Relaxed structures from a DFT study of the Si vacancy at the C core of the basal 90° Shockley partial in SiC (P63mc)

They can include metastable forms and reference structures, such as a clean host or a free molecule. Learned potentials proposed many of the starting structures, and made any amorphous part.

The defect in the dipole's cell (C448Si447), relaxed in r2SCAN:
895
Lattice="19.5304 -20.1947 -1.4829 17.7455 20.1947 1.5496 0 0 12.3107" pbc="T T T"
C 7.024 -2.967 -0.059
Si 5.344 -2.252 -0.084
C 19.105 -17.97 -0.031
Si 20.903 -17.345 -0.03
C 20.985 -15.451 -0.008
C 15.689 -15.425 -0.014
Si 17.463 -14.802 -0.007
Si 22.777 -14.827 0
C 17.499 -12.909 0.014
C 22.815 -12.921 0.023
Si 15.736 -12.277 0.014
Si 21.042 -12.287 0.022
Si 26.388 -12.309 0.044
C 10.429 -10.418 0.026
C 15.736 -10.398 0.033
C 21.052 -10.391 0.039
Si 13.963 -9.781 0.034
Si 19.272 -9.761 0.04
Si 24.618 -9.745 0.048
C 8.648 -7.955 0.011
C 29.973 -7.821 0.05
Si 10.421 -7.362 0.041
C 31.813 -5.315 0.027
Si 6.941 -4.848 -0.018
Si 28.179 -4.573 0.035
C 33.737 -2.81 -0.005
C 28.169 -2.6 0
Si 31.968 -2.149 -0.022
C 26.398 -10.392 0.05
C 13.941 -7.902 0.052
C 19.25 -7.865 0.058
C 24.615 -7.829 0.063
Si 15.698 -7.265 0.057
Si 21.022 -7.231 0.064
Si 26.399 -7.175 0.064
C 10.414 -5.514 0.067
C 15.648 -5.385 0.077
C 20.968 -5.34 0.084
C 26.383 -5.254 0.079
Si 12.142 -4.831 0.078
Si 17.395 -4.732 0.084
Si 22.737 -4.693 0.092
C 12.096 -2.954 0.116
C 17.285 -2.84 0.104
C 22.62 -2.799 0.121
Si 15.492 -2.226 0.112
Si 20.793 -2.188 0.114
Si 26.225 -2.075 0.13
C 15.293 -0.339 0.118
C 20.577 -0.305 0.132
Si 13.468 0.276 0.144
Si 18.77 0.321 0.119
Si 10.347 -2.408 0.174
Si 24.046 0.369 0.191
C 25.841 -0.22 0.298
C 9.863 -0.569 0.449
C 8.449 -0.541 1.15
C 29.622 -0.194 1.302
C 2.94 -0.318 1.42
Si 4.771 0.294 1.381
Si 31.412 0.386 1.425
C 4.943 2.184 1.438
Si 6.782 2.767 1.447
Si 18.246 -17.333 1.509
C 23.658 -15.472 1.535
C 18.329 -15.442 1.529
Si 14.833 -14.778 1.529
Si 20.111 -14.813 1.534
C 14.857 -12.895 1.55
Si 7.768 -7.354 1.543
C 7.784 -5.498 1.53
C 4.44 -2.876 1.46
C 31 -2.757 1.53
Si 7.914 -2.388 1.467
Si 2.716 -2.214 1.459
Si 34.671 -2.185 1.527
Si 29.209 -2.05 1.499
C 34.882 -0.291 1.49
Si 36.686 0.333 1.504
C 31.587 2.275 1.498
Si 33.361 2.881 1.513
Si 28.166 3.02 1.524
C 6.823 4.676 1.497
C 28.179 4.868 1.541
Si 29.948 5.45 1.539
C 12.207 9.783 1.547
Si 10.43 10.443 1.541
Si 15.777 10.409 1.549
C 15.801 12.311 1.53
C 21.101 12.284 1.538
Si 17.585 12.932 1.529
Si 22.874 12.887 1.541
Si 12.242 12.977 1.527
C 17.646 14.825 1.509
C 22.914 14.766 1.521
Si 14.1 15.486 1.504
Si 19.436 15.452 1.507
C 19.557 17.349 1.479
Si 17.813 17.996 1.476
C 20.151 -12.914 1.556
C 25.489 -12.944 1.576
Si 13.092 -12.273 1.552
Si 18.383 -12.284 1.556
Si 23.713 -12.294 1.568
C 13.088 -10.408 1.569
C 18.389 -10.396 1.575
C 23.725 -10.389 1.583
Si 11.313 -9.809 1.568
Si 16.613 -9.767 1.576
Si 21.942 -9.755 1.582
Si 27.291 -9.744 1.592
C 11.301 -7.948 1.581
C 16.588 -7.878 1.595
C 21.928 -7.851 1.6
C 27.296 -7.816 1.6
Si 13.053 -7.299 1.595
Si 18.352 -7.245 1.6
Si 23.706 -7.209 1.605
Si 29.08 -7.168 1.588
C 13.019 -5.425 1.621
C 18.295 -5.358 1.621
C 23.665 -5.31 1.625
C 29.093 -5.233 1.575
Si 9.547 -4.924 1.608
Si 14.762 -4.77 1.623
Si 20.053 -4.715 1.627
Si 30.925 -4.658 1.563
Si 25.445 -4.645 1.629
C 14.675 -2.893 1.648
C 19.934 -2.822 1.65
Si 18.125 -2.204 1.648
C 15.935 2.199 1.636
C 21.248 2.228 1.64
C 10.472 2.33 1.58
C 26.431 2.389 1.636
Si 12.301 2.758 1.614
Si 17.698 2.835 1.63
Si 22.986 2.875 1.642
C 12.24 4.681 1.588
C 17.613 4.725 1.604
C 22.92 4.76 1.608
Si 8.626 5.3 1.554
Si 14.022 5.335 1.592
Si 19.378 5.364 1.603
Si 24.663 5.43 1.595
C 8.635 7.229 1.55
C 13.993 7.244 1.572
C 19.339 7.257 1.581
C 24.642 7.299 1.578
C 29.954 7.319 1.559
Si 12.205 7.869 1.564
Si 17.558 7.879 1.576
Si 22.868 7.893 1.579
Si 28.18 7.92 1.563
C 17.55 9.771 1.556
C 22.856 9.765 1.565
Si 21.089 10.396 1.557
Si 26.397 10.377 1.568
C 9.567 -3.095 1.667
C 25.351 -2.745 1.666
Si 12.896 -2.302 1.657
Si 23.486 -2.157 1.665
C 12.789 -0.47 1.671
C 17.921 -0.318 1.66
C 23.218 -0.279 1.716
Si 16.104 0.305 1.665
Si 21.417 0.337 1.676
Si 26.623 0.544 1.88
Si 7.508 0.201 2.792
Si 28.833 0.548 2.806
C 5.629 -0.365 2.889
C 19.105 -17.971 3.046
Si 20.902 -17.346 3.048
C 7.013 -2.99 3.004
Si 5.336 -2.259 2.986
C 32.239 -0.262 2.978
Si 2.077 0.321 2.966
Si 34.038 0.349 3.024
C 7.684 2.092 2.984
C 2.243 2.212 2.987
C 34.207 2.239 3.05
C 29.009 2.394 3.042
Si 4.057 2.825 2.984
Si 30.768 2.943 3.045
Si 5.931 5.333 3.036
C 14.977 14.842 3.046
Si 22.072 15.421 3.05
Si 16.78 15.466 3.044
C 16.897 17.363 3.019
C 20.984 -15.452 3.07
C 15.689 -15.425 3.064
Si 17.463 -14.802 3.071
Si 22.777 -14.827 3.077
C 17.499 -12.909 3.091
C 22.815 -12.922 3.101
Si 15.736 -12.277 3.092
Si 21.042 -12.287 3.099
Si 26.388 -12.311 3.122
C 10.428 -10.417 3.104
C 15.736 -10.398 3.111
C 21.052 -10.392 3.117
C 26.399 -10.394 3.128
Si 13.962 -9.78 3.112
Si 19.272 -9.761 3.118
Si 24.619 -9.746 3.126
C 8.647 -7.954 3.089
C 13.94 -7.902 3.13
C 19.25 -7.865 3.136
C 24.615 -7.829 3.141
C 29.973 -7.822 3.127
Si 10.42 -7.36 3.12
Si 15.697 -7.264 3.139
Si 21.022 -7.231 3.142
Si 26.399 -7.175 3.142
C 10.409 -5.512 3.146
C 31.813 -5.315 3.104
Si 6.936 -4.862 3.053
Si 28.179 -4.573 3.112
C 33.737 -2.811 3.072
C 28.169 -2.6 3.078
Si 31.969 -2.149 3.055
Si 9.534 2.683 3.127
C 9.523 4.637 3.112
C 14.931 4.707 3.138
C 20.275 4.736 3.147
C 25.545 4.831 3.135
C 30.812 4.816 3.073
Si 11.319 5.298 3.119
Si 16.707 5.35 3.138
Si 22.029 5.38 3.143
Si 27.3 5.465 3.091
C 11.31 7.224 3.103
C 16.67 7.25 3.117
C 21.995 7.266 3.121
C 27.295 7.325 3.101
Si 9.53 7.87 3.091
Si 14.885 7.874 3.11
Si 20.219 7.882 3.117
Si 25.519 7.911 3.113
C 9.537 9.793 3.08
C 14.882 9.774 3.091
C 20.207 9.766 3.099
C 25.511 9.771 3.108
Si 13.105 10.419 3.084
Si 18.438 10.403 3.092
Si 23.738 10.384 3.101
C 13.127 12.331 3.068
C 18.458 12.299 3.071
C 23.74 12.258 3.084
Si 14.921 12.946 3.065
Si 20.235 12.917 3.072
C 20.291 14.807 3.051
C 15.646 -5.384 3.163
C 20.968 -5.34 3.162
C 26.383 -5.255 3.156
Si 12.128 -4.809 3.16
Si 17.391 -4.73 3.164
Si 22.737 -4.693 3.17
C 12.059 -2.913 3.196
C 17.276 -2.837 3.186
C 22.62 -2.799 3.199
Si 10.285 -2.37 3.223
Si 15.477 -2.223 3.189
Si 20.792 -2.188 3.192
Si 26.225 -2.075 3.207
C 15.241 -0.337 3.209
C 20.575 -0.304 3.21
Si 13.374 0.277 3.236
Si 18.767 0.321 3.197
C 13.226 2.166 3.173
C 18.603 2.214 3.174
C 23.866 2.259 3.187
Si 15.008 2.811 3.165
Si 20.355 2.85 3.173
Si 25.57 2.969 3.173
Si 24.046 0.369 3.269
C 25.841 -0.22 3.375
C 9.665 -0.669 3.796
C 8.213 -0.605 4.288
C 29.622 -0.194 4.38
C 4.438 -2.879 4.538
Si 2.714 -2.216 4.537
C 2.933 -0.321 4.497
Si 4.76 0.289 4.46
Si 31.413 0.386 4.503
C 4.938 2.18 4.517
Si 6.775 2.764 4.53
C 18.01 19.891 4.525
Si 18.246 -17.334 4.587
C 23.657 -15.472 4.612
C 18.329 -15.442 4.607
Si 14.833 -14.778 4.606
Si 20.111 -14.813 4.612
C 14.857 -12.895 4.628
C 20.151 -12.914 4.634
Si 13.091 -12.273 4.629
Si 18.383 -12.284 4.634
Si 23.712 -12.294 4.645
C 13.087 -10.407 4.646
Si 11.313 -9.808 4.646
Si 7.766 -7.355 4.622
C 7.776 -5.499 4.611
Si 30.925 -4.658 4.64
C 31 -2.757 4.607
Si 7.848 -2.439 4.563
Si 34.671 -2.185 4.605
Si 29.209 -2.05 4.577
C 34.883 -0.291 4.568
Si 36.686 0.333 4.582
C 31.587 2.274 4.576
Si 33.361 2.881 4.59
Si 28.166 3.02 4.602
C 6.819 4.674 4.574
C 28.179 4.868 4.618
Si 8.625 5.292 4.635
Si 29.948 5.45 4.617
C 8.635 7.224 4.629
C 29.954 7.319 4.637
Si 12.203 7.866 4.641
Si 28.18 7.92 4.641
C 12.206 9.781 4.625
C 17.55 9.77 4.633
C 22.856 9.764 4.642
Si 10.43 10.442 4.618
Si 15.777 10.408 4.626
Si 21.088 10.395 4.635
Si 26.397 10.378 4.647
C 15.801 12.311 4.607
C 21.099 12.282 4.615
Si 17.585 12.931 4.606
Si 22.871 12.884 4.618
Si 12.243 12.977 4.604
C 17.646 14.824 4.586
C 22.908 14.76 4.597
Si 14.1 15.486 4.582
Si 19.436 15.451 4.584
C 19.557 17.348 4.554
Si 17.813 17.995 4.552
C 25.488 -12.944 4.653
C 18.388 -10.396 4.652
C 23.725 -10.389 4.66
Si 16.613 -9.767 4.654
Si 21.942 -9.755 4.66
Si 27.291 -9.744 4.67
C 11.301 -7.946 4.659
C 16.589 -7.878 4.674
C 21.928 -7.851 4.677
C 27.296 -7.816 4.677
Si 13.051 -7.295 4.669
Si 18.352 -7.244 4.678
Si 23.706 -7.209 4.683
Si 29.08 -7.167 4.665
C 13.013 -5.419 4.693
C 18.294 -5.357 4.699
C 23.665 -5.31 4.702
C 29.093 -5.233 4.653
Si 9.541 -4.921 4.689
Si 14.748 -4.752 4.7
Si 20.053 -4.714 4.705
Si 25.445 -4.644 4.706
C 14.64 -2.858 4.726
C 19.932 -2.821 4.727
C 25.351 -2.745 4.743
Si 12.85 -2.257 4.744
Si 18.122 -2.202 4.725
Si 23.486 -2.157 4.742
C 17.913 -0.317 4.735
Si 16.093 0.307 4.741
C 10.501 2.1 4.711
C 15.93 2.2 4.711
C 21.248 2.229 4.717
C 26.431 2.389 4.714
Si 12.298 2.775 4.704
Si 17.696 2.835 4.706
Si 22.986 2.876 4.719
C 12.234 4.676 4.669
C 17.612 4.724 4.682
C 22.92 4.76 4.686
Si 14.019 5.332 4.671
Si 19.377 5.363 4.68
Si 24.663 5.43 4.673
C 13.991 7.241 4.65
C 19.338 7.256 4.659
C 24.642 7.299 4.656
Si 17.558 7.878 4.653
Si 22.868 7.892 4.657
C 9.542 -3.093 4.756
C 12.537 -0.375 4.811
C 23.218 -0.279 4.794
Si 21.417 0.338 4.753
Si 10.685 0.222 4.978
Si 26.624 0.544 4.957
Si 7.446 0.196 5.877
Si 28.834 0.548 5.883
C 5.596 -0.365 5.985
Si 2.074 0.32 6.046
C 19.105 -17.971 6.124
Si 20.902 -17.347 6.126
C 20.984 -15.452 6.148
C 15.69 -15.425 6.142
Si 17.463 -14.802 6.148
Si 6.928 -4.868 6.142
C 6.99 -3.003 6.11
C 33.738 -2.81 6.15
Si 5.321 -2.261 6.076
Si 31.969 -2.149 6.133
C 32.24 -0.262 6.056
Si 34.038 0.349 6.102
C 7.675 2.1 6.06
C 2.241 2.211 6.066
C 34.207 2.239 6.127
C 29.009 2.394 6.119
Si 4.055 2.825 6.063
Si 30.768 2.943 6.122
Si 5.929 5.333 6.114
C 13.127 12.331 6.146
C 18.457 12.299 6.149
Si 14.921 12.946 6.143
Si 20.234 12.916 6.15
C 14.977 14.842 6.124
C 20.289 14.806 6.128
Si 22.071 15.418 6.128
Si 16.78 15.465 6.121
C 16.897 17.363 6.097
Si 22.776 -14.827 6.155
C 17.499 -12.909 6.169
C 22.814 -12.921 6.178
Si 15.736 -12.277 6.17
Si 21.041 -12.287 6.177
Si 26.388 -12.311 6.199
C 10.428 -10.417 6.181
C 15.735 -10.398 6.188
C 21.052 -10.391 6.195
C 26.399 -10.393 6.205
Si 13.962 -9.779 6.188
Si 19.272 -9.761 6.195
Si 24.619 -9.746 6.203
C 8.647 -7.954 6.167
C 13.939 -7.899 6.206
C 19.25 -7.865 6.213
C 24.615 -7.829 6.218
C 29.974 -7.821 6.204
Si 10.42 -7.358 6.198
Si 15.695 -7.259 6.213
Si 21.022 -7.231 6.219
Si 26.399 -7.175 6.219
C 10.411 -5.51 6.225
C 15.642 -5.375 6.235
C 20.968 -5.339 6.239
C 26.384 -5.254 6.234
C 31.814 -5.314 6.182
Si 12.135 -4.815 6.239
Si 17.39 -4.728 6.24
Si 22.737 -4.692 6.247
Si 28.179 -4.573 6.19
C 28.17 -2.6 6.155
C 18.602 2.214 6.249
Si 9.536 2.694 6.214
Si 15.014 2.818 6.246
C 9.524 4.629 6.19
C 14.933 4.71 6.216
C 20.274 4.736 6.224
C 25.545 4.831 6.213
C 30.812 4.816 6.15
Si 11.319 5.299 6.201
Si 16.708 5.353 6.215
Si 22.03 5.38 6.22
Si 27.3 5.465 6.168
C 11.309 7.223 6.181
C 16.67 7.252 6.194
C 21.995 7.266 6.199
C 27.295 7.325 6.178
Si 9.53 7.87 6.167
Si 14.884 7.874 6.187
Si 20.219 7.882 6.195
Si 25.519 7.911 6.191
C 9.537 9.793 6.158
C 14.882 9.774 6.168
C 20.207 9.766 6.176
C 25.511 9.771 6.186
Si 13.105 10.419 6.161
Si 18.438 10.403 6.169
Si 23.737 10.383 6.179
C 23.738 12.256 6.162
C 12.074 -2.928 6.281
C 17.272 -2.835 6.261
C 22.62 -2.799 6.276
Si 10.308 -2.398 6.32
Si 15.473 -2.22 6.266
Si 20.791 -2.187 6.268
Si 26.225 -2.075 6.285
C 15.239 -0.334 6.287
C 20.574 -0.304 6.286
Si 13.409 0.281 6.327
Si 18.765 0.322 6.272
Si 24.047 0.369 6.346
C 13.237 2.173 6.257
C 23.867 2.259 6.264
Si 20.355 2.85 6.25
Si 25.57 2.969 6.251
C 25.842 -0.22 6.453
C 9.879 -0.565 6.651
C 8.3 -0.561 7.294
C 29.622 -0.194 7.458
Si 4.749 0.292 7.544
C 4.431 -2.879 7.624
Si 7.886 -2.397 7.621
Si 2.71 -2.215 7.619
C 2.926 -0.319 7.582
C 34.883 -0.291 7.647
Si 31.413 0.386 7.58
C 4.935 2.184 7.596
Si 6.775 2.771 7.604
C 19.556 17.348 7.634
Si 17.812 17.995 7.631
C 18.009 19.891 7.604
Si 18.246 -17.333 7.665
C 23.656 -15.471 7.691
C 18.329 -15.442 7.684
Si 14.833 -14.778 7.684
Si 20.111 -14.813 7.69
C 14.857 -12.895 7.705
C 20.151 -12.914 7.711
C 25.487 -12.941 7.731
Si 13.091 -12.273 7.706
Si 18.383 -12.284 7.711
Si 23.711 -12.293 7.722
C 13.088 -10.407 7.723
C 18.388 -10.395 7.73
C 23.724 -10.388 7.738
Si 11.313 -9.808 7.723
Si 16.613 -9.766 7.73
Si 21.942 -9.754 7.737
Si 27.291 -9.742 7.747
C 11.302 -7.946 7.736
C 16.588 -7.876 7.749
Si 7.768 -7.354 7.702
Si 13.053 -7.298 7.747
Si 29.08 -7.167 7.743
C 7.78 -5.499 7.691
C 29.093 -5.233 7.731
Si 30.925 -4.658 7.718
C 31 -2.757 7.685
Si 34.672 -2.185 7.683
Si 29.209 -2.05 7.654
Si 36.687 0.332 7.661
C 31.587 2.275 7.654
Si 33.361 2.881 7.668
Si 28.166 3.02 7.68
C 6.818 4.68 7.652
C 12.236 4.677 7.749
C 28.179 4.868 7.696
Si 8.625 5.293 7.71
Si 14.02 5.334 7.75
Si 29.948 5.45 7.694
C 8.635 7.225 7.705
C 13.991 7.242 7.728
C 19.339 7.257 7.737
C 24.643 7.299 7.734
C 29.954 7.319 7.715
Si 12.204 7.868 7.719
Si 17.558 7.879 7.73
Si 22.868 7.892 7.735
Si 28.18 7.92 7.719
C 12.207 9.782 7.702
C 17.55 9.771 7.711
C 22.856 9.764 7.72
Si 10.43 10.444 7.695
Si 15.777 10.408 7.704
Si 21.088 10.394 7.713
Si 26.397 10.378 7.724
C 15.8 12.311 7.685
C 21.097 12.28 7.693
Si 17.585 12.931 7.684
Si 22.869 12.881 7.697
Si 12.243 12.978 7.682
C 17.645 14.824 7.664
C 22.903 14.755 7.677
Si 14.1 15.486 7.659
Si 19.436 15.451 7.662
C 21.928 -7.85 7.755
C 27.296 -7.815 7.755
Si 18.351 -7.244 7.755
Si 23.706 -7.208 7.76
C 13.017 -5.423 7.772
C 18.294 -5.356 7.775
C 23.665 -5.309 7.779
Si 9.542 -4.915 7.766
Si 14.751 -4.752 7.779
Si 20.053 -4.714 7.781
Si 25.445 -4.644 7.783
C 9.556 -3.083 7.838
C 14.648 -2.859 7.807
C 19.933 -2.821 7.803
C 25.351 -2.745 7.821
Si 12.864 -2.258 7.828
Si 18.123 -2.202 7.8
Si 23.486 -2.157 7.819
C 17.916 -0.317 7.811
Si 16.1 0.308 7.817
Si 21.419 0.338 7.828
C 10.509 2.093 7.799
C 15.935 2.202 7.789
C 21.248 2.229 7.794
C 26.431 2.389 7.792
Si 12.302 2.774 7.789
Si 17.699 2.836 7.784
Si 22.986 2.876 7.796
C 17.614 4.726 7.759
C 22.921 4.76 7.763
Si 19.378 5.364 7.758
Si 24.663 5.43 7.75
C 12.575 -0.374 7.903
C 23.219 -0.279 7.87
Si 26.623 0.544 8.035
Si 10.707 0.195 8.073
Si 7.494 0.209 8.93
C 5.623 -0.36 9.05
Si 28.833 0.548 8.961
Si 5.334 -2.254 9.147
C 32.239 -0.262 9.133
Si 2.077 0.321 9.129
C 7.685 2.109 9.132
C 2.242 2.212 9.145
Si 4.055 2.827 9.142
C 19.104 -17.97 9.202
Si 20.902 -17.345 9.204
C 20.984 -15.451 9.226
C 15.689 -15.425 9.219
Si 17.463 -14.802 9.226
Si 22.776 -14.826 9.233
C 17.5 -12.909 9.247
Si 15.736 -12.277 9.247
C 8.648 -7.954 9.246
Si 6.936 -4.854 9.214
C 7.012 -2.979 9.173
C 33.738 -2.81 9.228
C 28.17 -2.6 9.233
Si 31.969 -2.149 9.211
Si 34.038 0.349 9.18
C 34.207 2.239 9.205
C 29.009 2.394 9.197
Si 30.768 2.943 9.2
C 30.812 4.816 9.228
Si 5.927 5.337 9.19
Si 27.3 5.465 9.246
Si 9.53 7.876 9.242
C 9.537 9.796 9.234
C 14.883 9.775 9.246
Si 13.105 10.42 9.238
Si 18.438 10.403 9.247
C 13.127 12.332 9.223
C 18.457 12.299 9.227
C 23.739 12.257 9.24
Si 14.921 12.946 9.221
Si 20.233 12.916 9.228
C 14.977 14.842 9.202
C 20.288 14.806 9.207
Si 22.068 15.418 9.208
Si 16.78 15.466 9.2
C 16.898 17.364 9.175
C 22.815 -12.921 9.256
Si 21.041 -12.286 9.254
Si 26.386 -12.306 9.276
C 10.429 -10.418 9.259
C 15.736 -10.399 9.265
C 21.052 -10.391 9.272
C 26.397 -10.39 9.283
Si 13.963 -9.781 9.266
Si 19.272 -9.761 9.273
Si 24.618 -9.744 9.281
C 13.942 -7.903 9.283
C 19.25 -7.865 9.29
C 24.615 -7.828 9.296
C 29.973 -7.82 9.282
Si 10.421 -7.358 9.275
Si 15.697 -7.261 9.29
Si 21.022 -7.231 9.296
Si 26.399 -7.175 9.297
C 10.413 -5.508 9.302
C 15.645 -5.377 9.312
C 20.968 -5.339 9.316
C 26.383 -5.254 9.311
C 31.814 -5.314 9.26
Si 12.14 -4.819 9.316
Si 17.392 -4.729 9.318
Si 22.737 -4.693 9.324
Si 28.179 -4.573 9.268
C 17.278 -2.836 9.338
Si 15.483 -2.22 9.346
Si 20.793 -2.188 9.345
Si 18.773 0.322 9.347
C 13.246 2.175 9.337
C 18.606 2.215 9.327
C 23.866 2.259 9.342
Si 9.546 2.702 9.288
Si 15.021 2.82 9.325
Si 20.357 2.851 9.328
Si 25.569 2.969 9.328
C 9.525 4.637 9.265
C 14.936 4.713 9.294
C 20.276 4.737 9.302
C 25.545 4.831 9.29
Si 11.32 5.304 9.278
Si 16.71 5.354 9.293
Si 22.03 5.381 9.298
C 11.309 7.227 9.259
C 16.671 7.253 9.272
C 21.995 7.266 9.277
C 27.295 7.325 9.256
Si 14.885 7.875 9.265
Si 20.219 7.882 9.273
Si 25.519 7.911 9.269
C 20.207 9.766 9.255
C 25.511 9.771 9.264
Si 23.737 10.384 9.257
C 12.085 -2.933 9.36
C 22.621 -2.799 9.353
Si 10.325 -2.398 9.406
Si 26.225 -2.075 9.363
C 15.259 -0.334 9.367
C 20.578 -0.304 9.362
Si 13.432 0.282 9.41
Si 24.046 0.369 9.424
C 25.841 -0.22 9.53
C 9.908 -0.561 9.742
C 8.322 -0.55 10.363
C 29.622 -0.194 10.535
Si 4.78 0.293 10.62
Si 18.246 -17.333 10.743
C 4.443 -2.873 10.699
Si 7.897 -2.386 10.694
Si 2.718 -2.214 10.696
Si 29.209 -2.05 10.732
C 2.946 -0.318 10.661
C 34.882 -0.291 10.724
Si 36.685 0.333 10.739
Si 31.412 0.386 10.658
C 4.942 2.185 10.673
C 31.587 2.274 10.731
Si 6.777 2.775 10.676
Si 33.361 2.881 10.746
C 6.819 4.684 10.726
C 17.645 14.825 10.743
Si 14.1 15.487 10.737
Si 19.436 15.451 10.741
C 19.556 17.349 10.715
Si 17.812 17.996 10.711
C 18.011 19.891 10.685
C 23.658 -15.47 10.768
C 18.329 -15.442 10.762
Si 14.833 -14.778 10.762
Si 20.111 -14.812 10.768
C 14.857 -12.895 10.783
C 20.151 -12.914 10.789
C 25.489 -12.942 10.809
Si 13.092 -12.273 10.784
Si 18.383 -12.284 10.789
Si 23.712 -12.294 10.801
C 13.088 -10.407 10.801
C 18.389 -10.395 10.807
C 23.725 -10.388 10.816
Si 11.313 -9.809 10.8
Si 16.614 -9.767 10.808
Si 21.942 -9.754 10.815
Si 27.29 -9.742 10.825
C 11.303 -7.948 10.813
C 16.589 -7.879 10.826
C 21.927 -7.851 10.833
C 27.296 -7.815 10.833
Si 7.768 -7.351 10.778
Si 13.055 -7.302 10.824
Si 18.352 -7.245 10.832
Si 23.706 -7.208 10.838
Si 29.08 -7.167 10.821
C 7.781 -5.493 10.766
C 13.022 -5.431 10.847
C 29.093 -5.233 10.808
Si 9.545 -4.917 10.844
Si 30.925 -4.658 10.796
C 31 -2.757 10.763
Si 34.671 -2.185 10.761
Si 28.166 3.02 10.757
C 12.239 4.683 10.825
C 17.616 4.727 10.837
C 22.921 4.76 10.841
C 28.179 4.868 10.774
Si 8.62 5.314 10.777
Si 14.023 5.337 10.827
Si 19.38 5.365 10.836
Si 24.663 5.43 10.828
Si 29.948 5.45 10.772
C 8.632 7.238 10.777
C 13.993 7.244 10.806
C 19.34 7.258 10.815
C 24.642 7.299 10.811
C 29.954 7.319 10.792
Si 12.205 7.871 10.796
Si 17.559 7.88 10.808
Si 22.868 7.893 10.813
Si 28.18 7.92 10.796
C 12.207 9.784 10.779
C 17.551 9.771 10.789
C 22.856 9.765 10.798
Si 10.43 10.444 10.773
Si 15.777 10.409 10.782
Si 21.089 10.396 10.791
Si 26.397 10.378 10.802
C 15.8 12.311 10.763
C 21.1 12.283 10.771
Si 17.585 12.932 10.762
Si 22.872 12.886 10.774
Si 12.243 12.978 10.76
C 22.909 14.763 10.755
C 18.296 -5.358 10.852
C 23.665 -5.309 10.857
Si 14.754 -4.757 10.856
Si 20.054 -4.715 10.859
Si 25.445 -4.644 10.861
C 9.563 -3.085 10.914
C 14.657 -2.864 10.883
C 19.937 -2.822 10.881
C 25.351 -2.745 10.898
Si 12.875 -2.262 10.904
Si 18.13 -2.203 10.877
Si 23.486 -2.157 10.897
C 17.933 -0.318 10.885
C 23.218 -0.279 10.949
Si 16.125 0.308 10.889
Si 21.418 0.337 10.907
C 10.514 2.11 10.87
C 15.942 2.202 10.866
C 21.248 2.228 10.873
C 26.43 2.389 10.869
Si 12.308 2.781 10.864
Si 17.703 2.838 10.862
Si 22.986 2.876 10.874
C 12.591 -0.376 10.971
Si 26.623 0.544 11.113
Si 10.738 0.225 11.179
Si 7.548 0.225 12.016
Si 28.833 0.548 12.039
C 5.66 -0.359 12.139
C 32.239 -0.262 12.211
Si 2.079 0.322 12.202
C 7.691 2.122 12.205
C 2.244 2.213 12.221
Si 4.058 2.827 12.218
Si 34.037 0.349 12.257
C 34.206 2.239 12.283
C 29.008 2.394 12.275
Si 9.531 2.754 12.33
Si 30.767 2.943 12.278
C 9.518 4.675 12.323
C 30.812 4.816 12.305
Si 5.931 5.335 12.269
Si 27.3 5.465 12.324
C 11.311 7.232 12.336
C 16.672 7.253 12.35
C 27.295 7.325 12.334
Si 9.53 7.874 12.321
Si 14.886 7.876 12.342
Si 25.519 7.911 12.346
C 9.537 9.795 12.313
C 14.883 9.775 12.324
C 20.207 9.767 12.332
C 25.511 9.771 12.341
Si 13.105 10.42 12.317
Si 18.438 10.403 12.325
Si 23.738 10.385 12.334
C 13.127 12.332 12.301
C 18.458 12.3 12.305
C 23.74 12.258 12.318
Si 14.921 12.946 12.298
Si 20.235 12.918 12.305
C 14.977 14.842 12.28
C 20.292 14.808 12.285
Si 22.073 15.423 12.285
Si 16.779 15.466 12.277
C 16.896 17.363 12.253
C 13.253 2.167 12.406
C 18.604 2.214 12.407
C 23.866 2.259 12.42
Si 15.023 2.819 12.4
Si 20.356 2.85 12.407
Si 25.569 2.969 12.406
C 14.938 4.712 12.371
C 20.275 4.736 12.38
C 25.545 4.831 12.368
Si 11.321 5.311 12.353
Si 16.71 5.354 12.371
Si 22.03 5.38 12.376
C 21.995 7.266 12.355
Si 20.219 7.883 12.351
C 18.012 19.892 13.759
